Relaxed point defects in Sr3LaAlNb4SiO14 (P21)

Each is one defect in a periodic cell, named by the atoms that it adds and removes. Nearby atoms may have rearranged, and its site needn't be the most stable one. Unless it was free, the lattice is the bulk crystal's, which may come from another functional.

One interstitial H atom (Al4HLa4Nb16O56Si4Sr12, charge +1), loosely relaxed in r2SCAN:
97
Lattice="0 -10.0917 0 -10.9887 0 -0.0106 0.1847 0 -11.6296" pbc="T T T"
O -1.232 -7.365 -10.95
Nb -5.331 -8.131 -10.902
O -4.007 -6.458 -10.94
O -6.691 -6.416 -10.935
Nb -5.3 -3.082 -10.895
O -1.248 -2.357 -10.949
O -6.715 -1.414 -10.949
O -4.02 -1.395 -10.942
La -2.233 -10.04 -10.803
La -2.209 -4.992 -10.834
O -9.368 -2.525 -10.155
O -9.35 -7.566 -10.146
Sr -8.604 -0.041 -9.881
Sr -8.628 -5.077 -9.819
Al -0.054 -7.697 -9.739
Al -0.069 -2.666 -9.733
O -6.618 -8.967 -9.451
O -3.98 -9.002 -9.467
Nb -5.313 -5.615 -9.451
O -3.959 -3.955 -9.457
O -6.606 -3.925 -9.465
Nb -5.329 -0.574 -9.452
O -0.354 -9.399 -9.197
O -0.37 -4.352 -9.156
O -0.252 -6.785 -8.212
O -0.269 -1.733 -8.222
O -6.671 -6.441 -8.072
O -6.674 -1.397 -8.068
Nb -5.337 -8.141 -8
O -4.036 -6.462 -7.991
Nb -5.337 -3.095 -8.002
O -4.038 -1.414 -7.99
Si -0.091 -0.146 -7.772
Si -0.097 -5.199 -7.741
O -9.506 -10.016 -7.427
O -9.515 -4.963 -7.394
Sr -8.649 -7.544 -7.298
Sr -8.649 -2.497 -7.289
Sr -2.217 -7.471 -6.732
Sr -2.217 -2.457 -6.737
O -1.143 -9.896 -6.619
O -6.746 -8.97 -6.57
Nb -5.393 -5.604 -6.564
O -1.152 -4.881 -6.583
O -6.746 -3.926 -6.57
Nb -5.395 -0.559 -6.559
O -4.081 -8.983 -6.471
O -4.088 -3.934 -6.476
O -6.755 -6.458 -5.173
O -6.766 -1.417 -5.179
Nb -5.454 -8.133 -5.089
O -4.102 -6.448 -5.083
Nb -5.454 -3.082 -5.09
O -9.699 -2.352 -5.051
O -4.105 -1.404 -5.081
O -9.701 -7.379 -5.049
Sr -8.619 -10.005 -4.948
Sr -8.621 -4.964 -4.913
Sr -2.218 -10.055 -4.384
Sr -2.198 -5.031 -4.304
O -1.334 -7.499 -4.217
O -1.321 -2.426 -4.199
Si -10.75 -7.714 -3.891
Si -10.739 -2.678 -3.883
O -6.821 -8.985 -3.662
O -6.804 -3.939 -3.653
O -4.188 -8.975 -3.577
Nb -5.5 -5.613 -3.65
O -4.176 -3.915 -3.586
Nb -5.52 -0.575 -3.648
O -10.553 -9.309 -3.455
O -10.557 -4.259 -3.411
O -10.467 -6.877 -2.469
O -10.414 -1.841 -2.466
Nb -5.536 -8.146 -2.199
O -6.869 -6.452 -2.196
O -4.225 -6.459 -2.199
Nb -5.516 -3.092 -2.197
O -6.905 -1.438 -2.173
O -4.235 -1.391 -2.19
Al -10.731 -0.161 -1.985
Al -10.807 -5.194 -1.914
Sr -2.216 -7.609 -1.678
Sr -2.217 -2.539 -1.683
O -1.496 -5.03 -1.516
O -1.351 -10.057 -1.4
H -8.434 -9.845 -1.086
O -9.394 -9.948 -0.834
La -8.591 -7.249 -0.775
Nb -5.504 -5.603 -0.753
La -8.616 -2.607 -0.781
Nb -5.548 -0.563 -0.75
O -6.919 -8.98 -0.735
O -4.162 -8.979 -0.704
O -9.605 -4.925 -0.681
O -6.811 -3.95 -0.711
O -4.13 -3.919 -0.702

One interstitial H atom (Al4HLa4Nb16O56Si4Sr12, charge -1), loosely relaxed in r2SCAN:
97
Lattice="0 -10.0917 0 -10.9887 0 -0.0106 0.1847 0 -11.6296" pbc="T T T"
O -1.22 -2.394 -10.967
La -2.208 -10.078 -10.855
Nb -5.305 -8.133 -10.893
O -1.332 -7.29 -10.852
O -6.695 -6.459 -10.939
O -4.015 -6.444 -10.94
La -2.199 -4.99 -10.862
Nb -5.301 -3.092 -10.896
O -6.68 -1.419 -10.939
O -3.999 -1.413 -10.935
O -9.38 -7.581 -10.142
O -9.348 -2.558 -10.056
Sr -8.624 -5.062 -9.991
Sr -8.599 -0.093 -9.919
Al -0.087 -7.698 -9.74
Al -0.062 -2.688 -9.721
O -3.951 -9.017 -9.467
O -3.95 -3.967 -9.463
Nb -5.311 -0.58 -9.45
O -6.606 -8.975 -9.445
Nb -5.308 -5.625 -9.449
O -6.602 -3.935 -9.446
O -0.408 -9.391 -9.178
O -0.402 -4.365 -9.138
O -0.244 -6.802 -8.193
O -0.325 -1.732 -8.232
O -6.638 -6.452 -8.052
O -6.652 -1.408 -8.057
Nb -5.311 -8.148 -8.001
O -4.009 -6.468 -7.984
Nb -5.319 -3.107 -7.997
O -4.017 -1.424 -7.986
Si -0.104 -0.154 -7.77
Si -0.077 -5.217 -7.737
O -9.511 -10.047 -7.465
Sr -8.645 -7.584 -7.444
O -9.493 -4.974 -7.416
Sr -8.64 -2.536 -7.328
Sr -2.184 -7.488 -6.703
Sr -2.202 -2.444 -6.698
O -1.124 -9.909 -6.582
O -6.722 -8.971 -6.57
Nb -5.367 -5.61 -6.553
O -1.113 -4.904 -6.555
O -6.725 -3.933 -6.558
Nb -5.371 -0.563 -6.554
O -4.059 -8.985 -6.477
O -4.063 -3.94 -6.472
O -9.714 -7.497 -5.248
O -6.731 -6.465 -5.164
O -6.737 -1.415 -5.169
Nb -5.425 -8.134 -5.085
O -4.064 -6.453 -5.075
Nb -5.431 -3.088 -5.082
O -9.724 -2.252 -5.106
O -4.072 -1.401 -5.076
Sr -8.617 -9.999 -4.949
Sr -8.645 -5.048 -4.867
Sr -2.136 -10.069 -4.264
Sr -2.151 -5.035 -4.268
O -1.264 -7.468 -4.179
O -1.334 -2.418 -4.25
Si -10.653 -7.689 -3.958
Si -10.735 -2.559 -3.899
O -6.785 -8.99 -3.663
O -6.794 -3.953 -3.665
O -4.151 -8.976 -3.581
Nb -5.48 -5.628 -3.641
O -4.156 -3.928 -3.579
Nb -5.484 -0.58 -3.643
O -10.465 -9.236 -3.403
O -10.514 -4.123 -3.42
O -10.127 -6.648 -2.779
O -10.477 -1.687 -2.521
Nb -5.501 -8.148 -2.191
O -6.855 -6.491 -2.191
O -4.205 -6.459 -2.18
Nb -5.507 -3.105 -2.19
O -6.855 -1.444 -2.193
O -4.211 -1.417 -2.185
Al -10.708 -5.151 -1.978
Al -10.756 -10.025 -1.778
Sr -2.16 -2.555 -1.719
Sr -2.158 -7.622 -1.646
O -1.429 -5.107 -1.613
O -1.522 -0.083 -1.519
H -10.904 -8.386 -1.112
La -8.678 -2.424 -0.855
La -8.667 -7.555 -0.838
O -6.822 -8.971 -0.713
O -4.132 -8.982 -0.692
Nb -5.532 -5.615 -0.749
O -9.629 -4.86 -0.67
O -6.822 -3.921 -0.707
O -4.131 -3.936 -0.705
Nb -5.524 -0.571 -0.749
O -9.455 -0.156 -0.612

One interstitial H atom (Al4HLa4Nb16O56Si4Sr12, atomic moments summing to 0.4 μB), loosely relaxed in r2SCAN:
97
Lattice="0 -10.0917 0 -10.9887 0 -0.0106 0.1847 0 -11.6296" pbc="T T T"
O -1.272 -2.447 -10.962
O -6.701 -1.403 -10.954
La -2.148 -10.055 -10.876
Nb -5.301 -8.122 -10.9
O -1.243 -7.291 -10.929
O -6.688 -6.421 -10.939
O -4.003 -6.436 -10.943
Nb -5.299 -3.072 -10.899
O -4.003 -1.388 -10.948
La -2.194 -4.965 -10.825
O -9.355 -7.583 -10.1
O -9.355 -2.553 -10.118
Sr -8.631 -0.036 -9.956
Sr -8.624 -5.087 -9.818
Al -0.076 -7.695 -9.726
Al -0.072 -2.656 -9.738
O -6.615 -8.966 -9.469
O -3.962 -9.001 -9.474
Nb -5.311 -5.61 -9.455
O -6.605 -3.92 -9.468
O -3.961 -3.948 -9.459
Nb -5.316 -0.564 -9.459
O -0.496 -9.317 -9.063
O -0.373 -4.334 -9.13
O -0.248 -6.761 -8.195
O -0.3 -1.708 -8.24
O -6.673 -6.435 -8.076
O -6.671 -1.39 -8.078
Nb -5.338 -8.137 -8.011
O -4.033 -6.458 -7.985
Nb -5.337 -3.086 -8.007
O -4.036 -1.409 -7.987
Si -0.096 -5.183 -7.721
Si -0.121 -0.138 -7.728
O -9.521 -10.013 -7.441
O -9.511 -4.949 -7.375
Sr -8.655 -7.56 -7.32
Sr -8.65 -2.475 -7.293
Sr -2.207 -7.52 -6.73
Sr -2.219 -2.426 -6.698
O -6.752 -8.964 -6.576
Nb -5.395 -5.599 -6.565
O -1.146 -4.87 -6.556
O -6.748 -3.917 -6.574
Nb -5.4 -0.551 -6.567
O -1.122 -9.964 -6.505
O -4.097 -8.975 -6.483
O -4.093 -3.924 -6.477
O -6.763 -6.45 -5.177
O -6.775 -1.405 -5.184
Nb -5.461 -8.121 -5.095
O -9.705 -7.43 -5.05
O -4.103 -6.443 -5.088
Nb -5.461 -3.074 -5.089
O -4.114 -1.393 -5.081
O -9.708 -2.332 -5.03
Sr -8.65 -10.003 -4.912
Sr -8.631 -4.971 -4.915
Sr -2.198 -5.045 -4.296
Sr -2.19 -10.089 -4.241
O -1.326 -7.501 -4.192
O -1.327 -2.481 -4.194
Si -10.74 -7.737 -3.865
Si -10.739 -2.668 -3.852
O -6.823 -8.975 -3.659
Nb -5.505 -5.61 -3.653
O -6.815 -3.936 -3.659
Nb -5.525 -0.566 -3.651
O -4.197 -8.966 -3.597
O -4.181 -3.91 -3.589
O -10.55 -9.308 -3.372
O -10.514 -4.247 -3.386
O -10.425 -6.854 -2.481
O -10.458 -1.831 -2.434
Nb -5.518 -8.132 -2.203
O -6.873 -6.456 -2.19
O -4.216 -6.443 -2.207
Nb -5.526 -3.085 -2.202
O -6.907 -1.423 -2.172
O -4.245 -1.395 -2.203
Al -10.785 -5.193 -1.903
Al -10.796 -0.14 -1.836
Sr -2.206 -7.591 -1.658
Sr -2.232 -2.565 -1.713
O -1.553 -0.04 -1.653
O -1.484 -5.04 -1.535
H -8.316 -10.007 -1.429
O -9.2 -10.002 -0.982
La -8.598 -7.326 -0.765
Nb -5.508 -5.595 -0.757
La -8.646 -2.597 -0.773
Nb -5.531 -0.552 -0.755
O -4.142 -8.967 -0.708
O -6.842 -8.942 -0.724
O -6.817 -3.935 -0.712
O -4.14 -3.915 -0.711
O -9.605 -4.937 -0.649
